Relaxed surfaces of BeAl2Ta2O9 (Cc)

Miller indices refer to the conventional cell with roughly a = 16.7 Å, b = 4.8 Å, c = 7.2 Å, beta = 108.0°. A slab's termination, or an adsorbate's site, needn't be the most stable one. Unless it was free, the lattice is the bulk crystal's, which may come from another functional.

A (20-1) slab (8 Al, 4 Be, 36 O and 8 Ta atoms), relaxed in r2SCAN with the first 23 atoms held:
56
Lattice="4.8706 0 0 2.4353 9.528 0 0 0 26.4546" pbc="T T F"
O 4.034 1.609 11.005
O 3.305 9.139 11.238
Al 2.444 0.676 11.328
Be 4.872 6.509 11.722
O 6.46 6.521 11.653
Ta 4.883 3.088 11.942
O 3.237 4.093 12.09
O 1.617 1.983 12.381
Ta 2.421 8.036 12.507
O 5.692 9.102 12.694
O 4.092 7.066 12.963
O 5.685 4.142 13.492
O 3.977 2.195 13.672
Al 2.388 3.178 13.67
O 3.272 9.181 14.026
O 6.436 7.183 14.259
Al 4.862 8.248 14.349
O 3.281 4.564 14.674
Be 4.869 4.552 14.743
Ta 4.858 1.131 14.963
O 1.634 2.137 15.111
O 3.253 0.027 15.401
Ta 2.45 6.08 15.528
O 4.001 6.031 7.627
O 6.327 8.369 7.869
O 1.097 3.603 7.978
Al 2.699 7.145 8.154
O 3.813 1.567 8.256
O 3.679 8.55 8.628
Al 2.43 2.631 8.717
Ta 4.96 4.948 8.817
Be 5.164 8.438 8.824
O 1.705 6.03 9.135
Ta 4.786 0.381 9.307
O 3.365 3.945 9.439
O 1.538 1.475 9.712
O 5.728 8.989 10.157
O 4.093 6.113 10.459
O 5.812 4.128 10.673
Al 2.536 5.161 10.667
O 3.97 7.206 15.765
O 5.696 5.048 16.04
O 1.046 0.116 16.539
Al 2.402 1.28 16.489
O 4.007 2.015 16.707
O 6.48 7.146 17.15
O 3.439 5.106 17.256
Al 5.059 5.989 17.631
O 1.502 2.253 17.813
Ta 2.887 8.407 17.811
Be 4.717 1.879 18.257
Ta 2.503 3.808 18.283
O 4.234 7.39 18.542
O 4.645 0.277 18.782
O 6.038 4.982 18.838
O 3.868 2.998 19.185

A (20-1) slab (16 Al, 8 Be, 72 O and 16 Ta atoms), relaxed in r2SCAN with the first 42 atoms held:
112
Lattice="9.7411 0 0 2.4353 9.528 0 0 0 26.9834" pbc="T T F"
Al 2.444 0.676 11.328
Al 7.314 0.676 11.328
Be 4.872 6.509 11.722
O 6.46 6.521 11.653
Be 9.743 6.509 11.722
O 11.331 6.521 11.653
Ta 4.883 3.088 11.942
Ta 9.754 3.088 11.942
O 3.237 4.093 12.09
O 8.107 4.093 12.09
O 1.617 1.983 12.381
O 6.488 1.983 12.381
Ta 2.421 8.036 12.507
Ta 7.291 8.036 12.507
O 5.692 9.102 12.694
O 10.563 9.102 12.694
O 4.092 7.066 12.963
O 8.962 7.066 12.963
O 5.685 4.142 13.492
O 10.556 4.142 13.492
O 3.977 2.195 13.672
O 8.848 2.195 13.672
Al 2.388 3.178 13.67
Al 7.259 3.178 13.67
O 3.272 9.181 14.026
O 8.143 9.181 14.026
O 6.436 7.183 14.259
O 11.306 7.183 14.259
Al 4.862 8.248 14.349
Al 9.733 8.248 14.349
O 3.281 4.564 14.674
Be 4.869 4.552 14.743
O 8.151 4.564 14.674
Be 9.739 4.552 14.743
Ta 4.858 1.131 14.963
Ta 9.729 1.131 14.963
O 1.634 2.137 15.111
O 6.504 2.137 15.111
O 3.253 0.027 15.401
O 8.124 0.027 15.401
Ta 2.45 6.08 15.528
Ta 7.321 6.08 15.528
O 8.784 6.044 7.565
O 6.104 8.23 7.573
O 4.189 5.889 7.662
O 6.112 3.451 7.852
O 1.084 3.657 7.892
Al 7.392 7.134 8.006
O 3.758 1.611 8.149
O 8.717 1.476 8.217
O 3.428 8.542 8.502
Be 5.045 8.631 8.534
Al 7.424 2.589 8.724
Al 2.392 2.69 8.67
Ta 9.843 5.016 8.718
O 8.325 8.488 8.692
Ta 5.115 4.717 8.766
Al 3.208 6.823 8.778
O 1.661 6.117 9.044
O 6.577 5.965 9.101
Ta 4.745 0.496 9.275
O 3.37 3.953 9.434
O 8.281 3.993 9.429
Ta 9.633 0.427 9.457
O 1.519 1.525 9.673
O 6.424 1.479 9.696
Be 9.171 8.069 9.94
O 10.578 8.858 10.018
O 5.647 9.053 9.951
O 3.975 6.237 10.356
O 8.968 6.391 10.365
O 5.805 4.163 10.627
O 10.624 4.203 10.61
Al 7.41 5.195 10.692
Al 2.486 5.11 10.775
O 4.056 1.597 10.922
O 8.853 1.629 10.929
O 8.28 8.988 11.095
O 3.295 9.143 11.184
O 4.012 7.129 15.524
O 8.886 7.253 15.688
O 10.609 4.923 15.947
O 5.752 5.062 15.923
O 5.711 0.205 16.479
Al 2.364 1.196 16.501
O 8.908 2.034 16.477
O 3.839 2.236 16.526
O 0.934 0.035 16.562
Al 7.353 1.076 16.671
O 8.396 4.891 17.139
O 3.699 5.086 17.248
O 11.458 6.896 17.165
O 6.728 7.112 17.164
Al 10.179 5.57 17.691
Al 5.174 6.136 17.692
O 10.214 9.135 17.823
O 1.679 2.085 17.915
O 6.523 2.183 17.938
Ta 8.421 8.294 17.871
Ta 2.623 8.567 17.973
Ta 3.032 3.507 18.094
Ta 7.503 3.785 18.332
O 4.112 7.506 18.361
O 9.218 6.781 18.619
O 1.557 4.549 18.667
Be 5.231 1.582 18.78
Be 10.015 1.95 18.77
O 6.153 4.996 18.797
O 5.241 0.02 19.017
O 0.193 0.425 19.168
O 8.935 3.055 19.246
O 4.216 2.699 19.251

A (001) slab (16 Al, 8 Be, 72 O and 16 Ta atoms), relaxed in r2SCAN with the first 52 atoms held:
112
Lattice="8.6001 0 0 -2.7584 9.3424 0 0 0 28.8584" pbc="T T F"
O 0.555 0.999 11.726
O -0.825 5.671 11.726
O 4.864 3.119 11.958
O 3.485 7.79 11.958
Ta -0.672 2.354 12.362
Ta -2.051 7.025 12.362
Ta 4.489 1.341 12.612
O 0.877 3.648 12.645
Ta 3.11 6.012 12.612
O -0.502 8.319 12.645
O 6.545 1.06 12.807
O 5.166 5.731 12.807
O 2.665 1.668 13.141
O 1.286 6.34 13.141
Be 2.256 3.203 13.196
Be 0.877 7.874 13.196
Al 1.307 0.337 13.472
O 7.061 3.771 13.47
Al -0.072 5.008 13.472
O 5.681 8.442 13.47
O 3.271 4.317 13.632
O 1.891 8.988 13.632
Al 5.234 4.093 13.711
Al 3.854 8.765 13.711
O 0.216 1.672 14.194
O -1.163 6.343 14.194
O 4.921 2.36 14.429
O 3.541 7.031 14.429
O 0.474 4.383 15.216
O -0.905 9.054 15.216
O 6.623 0.273 15.447
O 5.243 4.944 15.447
Ta 0.18 2.579 15.852
Ta -1.2 7.251 15.852
Ta 5.342 1.562 16.101
O 2.184 2.334 16.135
Ta 3.963 6.233 16.101
O 0.805 7.005 16.135
O 6.916 2.914 16.297
O 5.537 7.586 16.297
O 3.988 0.296 16.63
O 2.609 4.967 16.63
Be 3.099 3.456 16.686
Be 1.72 8.128 16.686
Al 2.125 0.677 16.962
O 0.221 0.918 16.959
Al 0.746 5.348 16.962
O -1.158 5.589 16.959
O 4.556 3.072 17.122
O 3.177 7.744 17.122
Al 6.083 4.326 17.2
Al 4.704 8.998 17.2
O 1.93 6.199 7.194
O 5.234 0.887 7.978
O 7.064 3.777 8.33
O 5.854 8.352 8.263
O 2.56 2.523 8.575
O 4.174 5.085 8.569
Ta 2.339 5.843 8.824
O 0.119 1.754 8.856
Ta 6.738 2.082 8.896
Be 1.104 2.971 8.875
Ta 5.575 6.673 8.933
Ta 3.712 1.187 9.032
O -0.969 6.482 9.025
O 0.903 4.457 9.35
O 3.776 7.266 9.381
Be -0.048 7.688 9.365
O -0.486 9.225 9.356
O 4.934 2.646 9.6
O 1.459 7.467 9.743
Al 0.303 0.134 9.769
Al -0.872 4.845 9.912
O 6.999 0.424 10.031
Al 4.566 4.189 10.342
O 5.931 5.237 10.289
Al 2.985 8.493 10.361
O 7.412 3.07 10.677
O 6.056 7.807 10.677
O 4.431 0.493 10.866
O 3.121 5.051 10.99
O 0.64 3.666 17.728
O -0.766 8.315 17.787
O 4.84 5.573 17.923
O 6.275 0.961 17.993
O 2.296 1.591 18.603
O 0.882 6.305 18.627
O 6.517 3.719 18.868
O 5.198 8.191 18.932
Ta 1.122 2.967 19.516
O -0.317 1.696 19.596
Ta 4.766 6.383 19.553
Ta -0.296 7.604 19.597
Ta 6.212 1.974 19.761
O 2.685 4.41 19.796
O 1.245 9.008 19.916
O -1.852 6.352 19.982
Al 8.36 0.064 20.155
Al 2.966 1.083 20.181
O 4.36 2.292 20.223
Al 1.575 5.741 20.191
O 3.073 6.989 20.266
Be 2.663 8.512 20.344
Be 3.947 3.788 20.427
O 0.182 4.435 20.411
Al 6.965 4.553 20.439
O -1.318 9.042 20.514
O 6.595 0.17 20.695
O 5.015 4.902 20.768
O 1.948 2.217 21.056
O 0.564 6.853 21.099
O 6.726 2.987 21.244

A (100) slab (8 Al, 4 Be, 36 O and 8 Ta atoms), relaxed in r2SCAN with the first 24 atoms held:
56
Lattice="4.8706 0 0 0 7.1981 0 0 0 29.8972" pbc="T T F"
O 0.822 2.883 11.717
O 4.049 6.482 11.717
O 3.305 1.641 12.478
O 1.565 5.24 12.478
Ta 2.421 3.306 12.714
Ta 2.45 6.905 12.714
O 0.779 0.617 13.28
O 4.092 4.216 13.28
O 1.59 3.413 14.45
Be 0.002 3.478 14.423
O 3.281 7.012 14.45
Be 4.869 7.077 14.423
O 4.056 2.651 15.447
O 0.815 6.25 15.447
O 1.634 1.5 16.25
Al 2.482 3.324 16.159
O 3.237 5.099 16.25
Al 2.388 6.923 16.159
O 3.977 0.261 16.984
O 0.893 3.86 16.984
Ta 4.858 1.923 17.174
Ta 0.012 5.522 17.174
O 3.253 2.891 17.863
O 1.617 6.49 17.863
O 3.388 1.042 7.547
O 1.483 4.641 7.547
O 4.097 3.556 8.228
O 0.774 7.156 8.228
Al 4.748 1.818 8.39
Al 0.123 5.417 8.39
O 1.525 2.279 8.937
O 3.346 5.878 8.937
Ta 2.469 0.393 9.021
Ta 2.401 3.992 9.021
O 4.031 1.337 9.965
O 0.84 4.936 9.965
O 1.638 0.35 10.954
O 3.232 3.949 10.954
Al 0.039 1.116 11.522
Al 4.831 4.715 11.522
O 0.741 1.931 19.027
O 4.13 5.53 19.027
Al 2.35 2.727 19.417
Al 2.521 6.326 19.417
O 3.231 0.894 19.697
O 1.64 4.493 19.697
Ta 4.817 1.133 20.798
O 3.744 3.169 20.751
Ta 0.054 4.732 20.798
O 1.127 6.768 20.751
O 1.434 2.323 21.344
O 3.437 5.922 21.344
Be 2.841 2.365 21.892
Be 2.03 5.964 21.892
O 3.855 1.344 22.387
O 1.016 4.943 22.387
